Relaxed structures from a DFT study of the aqueous equilibrium [MnF3(H2O)3]⁻ + F⁻ ⇌ [MnF4(H2O)2]²⁻ + H2O

They can include metastable forms and fragments. Learned potentials proposed many of the starting structures.

A dissolved species (4 F and 1 Mn atoms, charge -2, sextet), relaxed in B3LYP-D4 in a continuum of water:
5
pbc="F F F"
Mn -0.002 0.001 0.001
F -1.688 1.052 -0.313
F 0.071 -1.549 -1.279
F 1.593 1.188 -0.298
F 0.026 -0.691 1.889

A dissolved species with 12 outer waters (4 F, 24 H, 1 Mn and 12 O atoms, charge -2, sextet), relaxed in B3LYP-D4 in a continuum of water:
41
pbc="F F F"
Mn -0.376 0.608 -0.073
F -1.53 2.256 -0.072
F -1.027 -0.727 -1.425
F 1.547 1.095 -0.39
F -0.514 -0.282 1.765
O 2.628 -1.626 -2.422
H 1.965 -2.128 -1.882
H 3.078 -2.298 -2.955
O 3.036 1.041 1.815
H 2.346 1.08 2.518
H 2.521 1.094 0.974
O -3.075 -0.856 2.224
H -3.266 -0.71 3.163
H -2.108 -0.68 2.129
O 2.495 2.467 -2.458
H 3.011 3.189 -2.069
H 2.142 1.968 -1.683
O -4.516 0.536 -1.963
H -5.42 0.826 -2.157
H -4.383 0.741 -1.001
O 3.65 -1.606 1.868
H 4.074 -1.794 2.719
H 3.489 -0.624 1.872
O 0.907 0.989 3.632
H 1.078 0.366 4.354
H 0.329 0.497 3.002
O -2.487 2.417 -2.618
H -3.221 1.773 -2.525
H -2.098 2.439 -1.717
O 1.036 -2.521 1.707
H 1.967 -2.207 1.799
H 0.485 -1.713 1.797
O -3.936 1.249 0.61
H -3.699 0.496 1.199
H -3.074 1.684 0.413
O 0.618 -2.823 -1.011
H 0.791 -2.77 -0.039
H -0.049 -2.116 -1.175
O 0.458 -0.255 -3.664
H -0.155 -0.39 -2.908
H 1.284 -0.684 -3.357

A dissolved species with 12 outer waters (4 F, 24 H, 1 Mn and 12 O atoms, charge -2, sextet), relaxed in B3LYP-D4 in a continuum of water:
41
pbc="F F F"
Mn 0.952 -0.405 1.006
F -0.973 -0.084 0.455
F 1.611 -2.045 0.032
F 2.173 1.12 0.527
F 0.831 -0.675 3.003
O -0.9 -2.791 3.094
H -0.693 -3.232 2.239
H -0.284 -2.027 3.123
O 0.538 -1.871 -2.412
H 0.947 -1.944 -1.515
H 0.007 -1.032 -2.378
O -1.584 2.141 1.749
H -1.457 1.3 1.243
H -1.239 1.925 2.65
O -1.01 0.366 -2.161
H -0.502 1.207 -2.263
H -1.076 0.24 -1.185
O 0.591 3.305 0.427
H 1.225 2.555 0.514
H -0.209 2.988 0.906
O -1.52 -3.63 -1.752
H -2.318 -3.087 -1.665
H -0.825 -3.005 -2.072
O -0.448 1.341 4.137
H -1.087 0.97 4.763
H 0.034 0.557 3.768
O 2.81 -0.849 -3.575
H 1.997 -1.284 -3.214
H 3.525 -1.482 -3.412
O 0.477 2.707 -2.312
H 0.403 3.012 -1.378
H 1.376 2.299 -2.338
O -0.126 -3.991 0.675
H -0.727 -3.933 -0.101
H 0.576 -3.333 0.463
O -4.195 2.976 1.758
H -3.251 2.678 1.746
H -4.235 3.684 1.098
O 2.942 1.466 -2.029
H 2.927 0.614 -2.522
H 2.719 1.248 -1.094

A dissolved species with 12 outer waters (4 F, 28 H, 1 Mn and 14 O atoms, charge -2, sextet), relaxed in B3LYP-D4 in a continuum of water:
47
pbc="F F F"
Mn -0.113 0.052 0.397
F -0.894 0.886 2.205
F -1.612 -1.367 0.267
F 0.628 -0.515 -1.555
F 1.231 -1.23 1.492
O 1.662 1.494 0.428
O -1.186 1.777 -0.622
H 2.081 1.546 1.313
H 1.534 2.393 0.075
H -0.562 2.415 -1.035
H -1.898 1.59 -1.277
O 2.495 -3.38 0.72
H 3.369 -3.358 1.135
H 2.031 -2.564 1.051
O 2.652 0.619 2.869
H 2.245 -0.145 2.397
H 1.981 0.828 3.554
O 0.381 -1.989 3.936
H 0.666 -1.779 3.017
H 0.313 -1.104 4.346
O 0.346 0.826 4.455
H -0.192 0.916 3.616
H -0.017 1.468 5.083
O -3.959 -0.305 0.077
H -3.077 -0.772 0.14
H -3.889 0.386 0.774
O -3.404 1.581 2.082
H -3.423 2.474 1.709
H -2.436 1.348 2.136
O 0.884 3.366 -1.522
H 0.823 4.229 -1.956
H 1.226 2.731 -2.203
O 2.439 -2.441 -1.903
H 2.533 -2.847 -1.011
H 1.802 -1.701 -1.757
O 1.622 1.323 -3.14
H 1.275 0.609 -2.543
H 2.576 1.166 -3.194
O -3.344 1.063 -2.178
H -3.975 1.788 -2.297
H -3.677 0.558 -1.387
O -1.182 -1.593 -3.155
H -1.255 -1.005 -3.921
H -0.539 -1.142 -2.551
O 0.608 -3.747 -3.57
H 1.317 -3.391 -2.986
H -0.088 -3.056 -3.511

A dissolved species with 12 outer waters (4 F, 28 H, 1 Mn and 14 O atoms, charge -2, sextet), relaxed in B3LYP-D4 in a continuum of water:
47
pbc="F F F"
Mn 0.469 -0.423 0.584
F -0.188 1.096 1.903
F -1.301 -1.526 0.803
F 1.284 -1.641 -0.949
F 1.531 -1.468 2.083
O 2.417 0.912 0.321
O -0.528 0.696 -1.211
H 3.153 0.303 0.571
H 2.384 1.586 1.041
H 0.125 1.392 -1.506
H -0.594 0.073 -1.95
O 1.378 2.511 -1.713
H 1.029 3.271 -1.184
H 1.944 2.01 -1.088
O -3.737 -0.468 0.838
H -4.165 -0.994 0.127
H -2.821 -0.844 0.887
O 0.216 4.541 -0.269
H 0.796 5.005 0.354
H -0.459 4.077 0.298
O -4.635 -2.008 -1.353
H -3.71 -2.366 -1.425
H -4.732 -1.411 -2.111
O 4.032 -1.11 1.302
H 3.145 -1.328 1.686
H 4.07 -1.654 0.483
O -1.62 3.188 1.204
H -2.239 2.796 0.544
H -1.099 2.402 1.511
O -2.105 -2.968 -1.252
H -1.772 -2.454 -0.472
H -1.475 -2.745 -1.974
O 3.717 -2.536 -1.079
H 4.144 -2.105 -1.835
H 2.78 -2.196 -1.081
O -3.062 1.741 -0.679
H -3.391 1.002 -0.11
H -2.188 1.405 -0.981
O 1.84 2.65 2.377
H 1.003 2.118 2.29
H 1.621 3.521 2.014
O -0.07 -2.325 -3.052
H 0.489 -2.017 -2.286
H -0.174 -1.552 -3.626
O 0.467 -3.538 3.265
H 0.888 -2.753 2.822
H 1.141 -3.865 3.878
